Relaxed structures from a DFT study of the etch step *HfBr + HBr(g) → *HfBr-Br + H (on 1 O) (HBr splitting its H-Br bond; once the site has reacted with 1 HBr) on bare monoclinic HfO2(001)

They can include metastable forms and reference structures, such as a clean host or a free molecule. Learned potentials proposed many of the starting structures, and made any amorphous part.

A slab (Br2H2Hf32O64), relaxed in r2SCAN+rVV10 with the first 24 atoms held:
100
Lattice="10.179 0 0 0 10.3684 0 0 0 25" pbc="T T F"
O 4.043 3.686 6
O 9.132 3.686 6
O 4.043 8.87 6
O 9.132 8.87 6
O 1.29 1.035 6.263
O 6.38 1.035 6.263
O 1.29 6.219 6.263
O 6.38 6.219 6.263
Hf 2.806 4.949 6.895
Hf 7.896 4.949 6.895
Hf 2.806 10.133 6.895
Hf 7.896 10.133 6.895
Hf 0.106 2.399 7.099
Hf 5.196 2.399 7.099
Hf 0.106 7.583 7.099
Hf 5.196 7.583 7.099
O 1.55 3.67 7.667
O 6.64 3.67 7.667
O 1.55 8.854 7.667
O 6.64 8.854 7.667
O 3.633 1.3 7.998
O 8.723 1.3 7.998
O 3.633 6.484 7.998
O 8.723 6.484 7.998
O 3.924 3.975 8.596
O 9.015 3.958 8.586
O 3.93 9.147 8.598
O 9.019 9.154 8.57
O 0.873 1.604 8.987
O 5.964 1.59 9
O 0.876 6.78 8.974
O 5.962 6.779 8.988
Hf 2.468 2.808 9.469
Hf 7.552 2.816 9.474
Hf 2.469 7.987 9.47
Hf 7.566 7.987 9.456
Hf 4.758 0.217 9.836
Hf 9.829 0.237 9.809
Hf 4.73 5.436 9.823
Hf 9.852 5.404 9.808
O 1.231 4.148 10.308
O 6.301 4.18 10.296
O 6.302 9.311 10.33
O 1.255 9.389 10.262
O 3.199 1.307 10.737
O 8.266 1.306 10.734
O 3.177 6.478 10.705
O 8.297 6.486 10.706
O 8.701 9.04 11.122
O 3.58 3.843 11.208
O 8.649 3.835 11.188
O 3.618 9.041 11.216
O 0.496 6.189 11.597
O 0.439 0.999 11.664
O 5.535 0.979 11.693
O 5.559 6.231 11.685
Hf 7.119 4.927 12.092
Hf 2.062 4.979 12.115
Hf 2.052 10.142 12.087
Hf 7.169 10.111 12.122
Hf 9.469 7.589 12.397
Hf 9.357 2.34 12.496
Hf 4.294 2.361 12.47
Hf 4.411 7.651 12.539
O 0.937 8.688 12.842
O 5.843 3.6 12.936
O 0.678 3.723 12.976
O 5.974 8.843 13.118
O 7.951 6.442 13.296
O 2.936 6.466 13.323
O 7.872 1.187 13.379
O 2.713 1.316 13.352
O 8.458 9.014 13.745
O 3.081 3.947 13.894
O 8.178 3.877 13.854
O 3.179 9.16 13.925
O 0.182 6.691 14.203
O 0.021 1.584 14.309
O 5.101 1.521 14.378
O 5.27 6.841 14.428
Hf 7.061 7.725 14.738
Hf 6.592 2.827 14.844
Hf 1.461 2.881 14.792
Hf 1.646 7.955 14.777
Hf 9.206 5.282 14.935
Hf 3.975 5.456 15.023
Hf 8.961 0.2 15.147
Hf 3.632 0.455 15.09
O 0.503 9.362 15.53
O 5.414 4.179 15.693
O 0.397 4.168 15.803
O 7.754 1.684 15.928
O 7.943 6.379 15.914
O 2.673 6.601 15.924
O 2.521 1.717 16.005
O 7.444 9.299 16.036
H 6.865 9.617 16.74
Br 4.381 9.369 17.083
H 0.95 0.266 17.841
Br 9.896 0.986 17.827

A slab (Br2H2Hf32O64), relaxed in r2SCAN+rVV10 with the first 24 atoms held:
100
Lattice="10.179 0 0 0 10.3684 0 0 0 25" pbc="T T F"
O 4.043 3.686 6
O 9.132 3.686 6
O 4.043 8.87 6
O 9.132 8.87 6
O 1.29 1.035 6.263
O 6.38 1.035 6.263
O 1.29 6.219 6.263
O 6.38 6.219 6.263
Hf 2.806 4.949 6.895
Hf 7.896 4.949 6.895
Hf 2.806 10.133 6.895
Hf 7.896 10.133 6.895
Hf 0.106 2.399 7.099
Hf 5.196 2.399 7.099
Hf 0.106 7.583 7.099
Hf 5.196 7.583 7.099
O 1.55 3.67 7.667
O 6.64 3.67 7.667
O 1.55 8.854 7.667
O 6.64 8.854 7.667
O 3.633 1.3 7.998
O 8.723 1.3 7.998
O 3.633 6.484 7.998
O 8.723 6.484 7.998
O 3.926 3.961 8.587
O 9.014 3.971 8.594
O 3.939 9.151 8.564
O 9.014 9.151 8.577
O 0.875 1.596 8.992
O 5.968 1.588 8.998
O 0.868 6.778 8.986
O 5.966 6.774 8.973
Hf 2.489 7.971 9.447
Hf 2.466 2.81 9.473
Hf 7.554 2.814 9.471
Hf 7.565 7.981 9.466
Hf 4.76 0.211 9.827
Hf 9.832 0.227 9.813
Hf 4.754 5.411 9.807
Hf 9.83 5.424 9.827
O 1.216 4.165 10.304
O 6.311 4.154 10.311
O 1.228 9.339 10.278
O 6.317 9.323 10.328
O 3.177 1.283 10.748
O 8.269 1.305 10.74
O 3.179 6.436 10.679
O 8.275 6.476 10.714
O 3.621 9.001 11.1
O 8.715 9.042 11.145
O 3.558 3.808 11.19
O 8.652 3.841 11.196
O 5.599 6.216 11.611
O 0.434 0.991 11.665
O 5.51 0.969 11.7
O 0.483 6.226 11.668
Hf 2.078 10.121 12.042
Hf 2.073 4.977 12.074
Hf 7.136 4.958 12.106
Hf 7.187 10.142 12.127
Hf 4.25 2.319 12.511
Hf 9.346 2.342 12.479
Hf 4.476 7.655 12.46
Hf 9.514 7.679 12.482
O 5.749 3.676 12.939
O 0.673 3.718 12.959
O 0.944 8.788 12.98
O 6.046 8.796 13.055
O 2.959 6.471 13.276
O 8.005 6.51 13.325
O 2.626 1.25 13.411
O 7.786 1.311 13.379
O 3.393 9.078 13.661
O 8.407 9.179 13.771
O 3.054 3.917 13.857
O 8.131 3.929 13.859
O 10.158 1.595 14.32
O 5.362 6.75 14.29
O 4.963 1.559 14.363
O 0.15 6.877 14.405
Hf 1.937 7.809 14.717
Hf 6.467 2.83 14.781
Hf 1.405 2.926 14.753
Hf 7.072 7.816 14.788
Hf 4.108 5.37 14.932
Hf 9.14 5.364 14.941
Hf 3.476 0.208 15.072
Hf 8.76 0.436 15.254
O 0.361 4.207 15.744
O 1.977 9.475 15.741
O 5.407 4.141 15.764
O 7.798 6.326 15.921
O 2.846 6.472 15.9
O 7.453 1.623 15.975
O 2.595 1.823 16.105
O 8.208 9.006 16.184
Br 5.228 9.193 16.494
H 1.98 1.506 16.812
H 8.163 8.911 17.14
Br 10.11 0.861 17.491

A slab (Br2H2Hf32O64), relaxed in r2SCAN+rVV10 with the first 24 atoms held:
100
Lattice="10.179 0 0 0 10.3684 0 0 0 25" pbc="T T F"
O 4.043 3.686 6
O 9.132 3.686 6
O 4.043 8.87 6
O 9.132 8.87 6
O 1.29 1.035 6.263
O 6.38 1.035 6.263
O 1.29 6.219 6.263
O 6.38 6.219 6.263
Hf 2.806 4.949 6.895
Hf 7.896 4.949 6.895
Hf 2.806 10.133 6.895
Hf 7.896 10.133 6.895
Hf 0.106 2.399 7.099
Hf 5.196 2.399 7.099
Hf 0.106 7.583 7.099
Hf 5.196 7.583 7.099
O 1.55 3.67 7.667
O 6.64 3.67 7.667
O 1.55 8.854 7.667
O 6.64 8.854 7.667
O 3.633 1.3 7.998
O 8.723 1.3 7.998
O 3.633 6.484 7.998
O 8.723 6.484 7.998
O 3.924 3.976 8.597
O 9.021 3.958 8.578
O 3.928 9.148 8.599
O 9.022 9.156 8.559
O 0.872 1.604 8.985
O 5.958 1.595 9.007
O 0.873 6.782 8.982
O 5.958 6.786 8.995
Hf 7.572 7.986 9.449
Hf 2.467 2.808 9.468
Hf 7.56 2.813 9.468
Hf 2.47 7.988 9.474
Hf 4.754 0.217 9.841
Hf 9.822 0.239 9.802
Hf 4.735 5.433 9.825
Hf 9.854 5.397 9.816
O 1.237 4.146 10.31
O 6.325 4.2 10.27
O 6.307 9.317 10.316
O 1.253 9.394 10.256
O 3.187 1.307 10.748
O 8.264 1.303 10.729
O 3.175 6.472 10.715
O 8.295 6.486 10.715
O 8.701 9.035 11.1
O 3.594 3.839 11.205
O 8.679 3.839 11.169
O 3.602 9.024 11.222
O 0.49 6.178 11.617
O 0.447 1.012 11.654
O 5.511 0.956 11.701
O 5.541 6.198 11.71
Hf 7.124 4.913 12.082
Hf 2.088 4.99 12.117
Hf 2.043 10.147 12.073
Hf 7.163 10.11 12.101
Hf 9.445 7.582 12.392
Hf 4.29 2.365 12.475
Hf 9.397 2.368 12.501
Hf 4.377 7.61 12.565
O 0.902 8.717 12.841
O 5.907 3.503 12.857
O 0.743 3.717 13.005
O 5.921 8.87 13.099
O 2.896 6.443 13.348
O 7.9 6.455 13.309
O 7.887 1.207 13.357
O 2.733 1.288 13.397
O 8.41 9.029 13.685
O 8.212 3.892 13.794
O 3.123 3.943 13.909
O 3.178 9.121 13.915
O 0.117 6.713 14.223
O 0.057 1.635 14.317
O 5.122 1.511 14.404
O 5.202 6.896 14.473
Hf 6.989 7.774 14.727
Hf 6.679 2.797 14.79
Hf 1.559 7.991 14.796
Hf 1.447 3 14.853
Hf 3.709 0.335 15.004
Hf 9.074 5.357 14.951
Hf 8.953 0.215 15.059
Hf 3.945 5.438 15.142
O 5.651 4.289 15.506
O 0.399 9.407 15.569
O 0.208 4.162 15.767
O 7.877 1.7 15.929
O 7.876 6.496 15.949
O 2.692 6.821 15.898
O 2.287 1.38 16.004
O 7.386 9.387 15.963
H 6.85 9.731 16.688
H 2.49 1.629 16.919
Br 2.985 4.013 17.212
Br 4.423 9.558 17.169
